Relaxed surfaces of ZnFe8Co3O16 (Cm)

Miller indices refer to the conventional cell with roughly a = 10.3 Å, b = 5.9 Å, c = 10.3 Å, beta = 109.5°. A slab's termination, or an adsorbate's site, needn't be the most stable one. Unless it was free, the lattice is the bulk crystal's, which may come from another functional.

A (010) slab with NH3 added as an adsorbate (9 Co, 24 Fe, 3 H, 1 N, 48 O and 3 Zn atoms, net moment 59 μB), relaxed in r2SCAN+U with the first 22 atoms held:
88
Lattice="10.3138 0 0 -3.4567 9.7266 0 0 0 23.2288" pbc="T T F"
O 5.901 8.685 5.923
O 6.347 1.115 5.958
O 2.33 3.785 6.009
Co 0.929 4.804 6.149
O -0.644 5.92 6.09
Fe 4.423 9.697 6.079
Co 5.164 0.114 7.343
Fe 3.419 3.023 7.329
Fe 6.863 7.908 7.28
O 3.492 1.159 7.446
Fe 6.655 2.339 7.442
O 5.207 3.536 7.384
O -0.154 3.78 7.398
O 6.986 6.033 7.385
O 1.552 6.189 7.373
O 3.411 8.664 7.378
O 8.463 1.215 7.458
Fe -1.771 4.999 7.465
Fe -0.147 7.24 7.473
O -1.629 8.443 7.466
Fe 3.263 6.828 7.742
Zn -0.165 1.969 7.802
O 7.727 3.619 8.685
O 0.804 8.506 8.726
Fe 2.616 0.038 8.755
O 6.117 1.143 8.85
Co 5.984 4.848 8.758
Co 0.841 4.853 8.939
O -0.862 6.051 8.866
O 5.9 8.489 8.916
Fe 4.294 9.721 8.911
O 0.996 1.146 8.974
O 2.563 3.658 8.978
O 4.34 6.046 9.05
Fe 1.684 7.901 10.341
O 3.304 1.116 10.354
O 8.584 1.133 10.351
Zn 5.094 1.875 10.365
Fe 1.757 2.415 10.369
Fe 8.521 3.056 10.362
O 0.039 3.535 10.371
O 5.169 3.803 10.376
Fe 3.494 4.791 10.384
O 1.742 6.013 10.371
O 6.807 6.085 10.379
Fe -1.781 6.762 10.368
Fe 5.248 7.226 10.373
O 3.515 8.528 10.36
O -1.632 8.599 10.355
Co -3.394 9.661 10.353
O 1.007 1.144 11.75
O 2.563 3.648 11.752
Co 0.874 4.858 11.848
O 4.303 6.079 11.764
O 5.929 8.498 11.803
Fe 4.3 9.709 11.783
O 6.141 1.132 11.864
Co 6.011 4.842 11.945
O -0.835 6.058 11.853
Fe 2.625 0.039 11.966
O 7.751 3.616 12.037
O 0.824 8.513 11.955
Zn -0.139 2.009 12.914
O 8.499 1.19 13.243
Fe -0.1 7.247 13.241
O -1.612 8.443 13.238
O 3.529 1.121 13.277
Fe 6.691 2.334 13.261
O 5.265 3.541 13.349
Fe -1.717 5.016 13.28
O 1.649 6.268 13.341
Fe 3.425 6.717 13.267
O 3.448 8.593 13.315
Co 5.184 0.081 13.354
Fe 3.444 2.999 13.417
O -0.137 3.794 13.357
O 6.974 6.016 13.357
Fe 6.903 7.909 13.426
Co 0.99 4.826 14.644
H 5.303 5.636 14.649
O -0.649 6 14.591
Fe 4.456 9.688 14.607
O 6.377 1.07 14.74
O 2.554 3.824 14.772
O 5.89 8.612 14.809
N 4.37 5.942 14.932
H 3.813 5.104 15.188
H 4.49 6.574 15.716

A (010) slab (9 Co, 24 Fe, 48 O and 3 Zn atoms, net moment 59 μB), relaxed in r2SCAN+U with the first 22 atoms held:
84
Lattice="10.3138 0 0 -3.4567 9.7266 0 0 0 23.2288" pbc="T T F"
O 5.901 8.685 5.923
O 6.347 1.115 5.958
O 2.33 3.785 6.009
Co 0.929 4.804 6.149
O -0.644 5.92 6.09
Fe 4.423 9.697 6.079
Co 5.164 0.114 7.343
Fe 3.419 3.023 7.329
Fe 6.863 7.908 7.28
O 3.492 1.159 7.446
Fe 6.655 2.339 7.442
O 5.207 3.536 7.384
O -0.154 3.78 7.398
O 6.986 6.033 7.385
O 1.552 6.189 7.373
O 3.411 8.664 7.378
O 8.463 1.215 7.458
Fe -1.771 4.999 7.465
Fe -0.147 7.24 7.473
O -1.629 8.443 7.466
Fe 3.263 6.828 7.742
Zn -0.165 1.969 7.802
O 7.733 3.611 8.686
O 0.801 8.511 8.737
Fe 2.615 0.04 8.766
Co 5.992 4.841 8.756
O 6.121 1.14 8.854
Co 0.844 4.866 8.916
O -0.867 6.057 8.86
O 5.898 8.481 8.922
Fe 4.295 9.715 8.923
O 0.996 1.155 8.975
O 2.564 3.668 8.965
O 4.349 6.044 9.044
O 1.741 6.032 10.321
Fe -1.799 6.789 10.344
O 8.579 1.105 10.376
O 3.299 1.152 10.36
Zn 5.115 1.862 10.383
Fe 1.749 2.433 10.352
Fe 8.53 3.028 10.357
O 0.038 3.548 10.358
O 5.19 3.793 10.379
Fe 3.514 4.794 10.357
O 6.805 6.074 10.364
Fe 5.245 7.213 10.385
Fe 1.666 7.918 10.369
O 3.51 8.506 10.368
O -1.644 8.626 10.354
Co -3.399 9.668 10.367
O 0.976 1.202 11.748
O 2.575 3.675 11.722
Co 0.845 4.882 11.78
O 4.318 6.037 11.781
O -0.872 6.07 11.824
O 5.934 8.47 11.806
Fe 4.295 9.619 11.825
O 6.163 1.081 11.88
Co 6.08 4.842 11.939
O 0.773 8.637 11.941
Fe 2.611 0.16 12.007
O 7.846 3.573 12.069
Zn -0.181 2.047 12.942
O 1.537 6.404 13.076
Fe -0.178 7.326 13.168
O -1.648 8.539 13.238
O 8.515 1.109 13.281
O 3.526 1.298 13.302
Fe 6.772 2.26 13.275
Fe 3.579 3.193 13.334
O 5.397 3.515 13.294
Fe -1.672 5.013 13.294
O 7.038 6.015 13.323
Fe 3.365 6.447 13.327
Co 5.162 0.088 13.372
O -0.016 3.829 13.429
Fe 6.896 7.887 13.443
O 3.465 8.406 13.383
O 3.029 4.745 14.366
Co 1.113 5.081 14.546
O -0.613 6.071 14.564
Fe 4.432 9.552 14.631
O 6.37 0.99 14.727
O 5.914 8.564 14.843
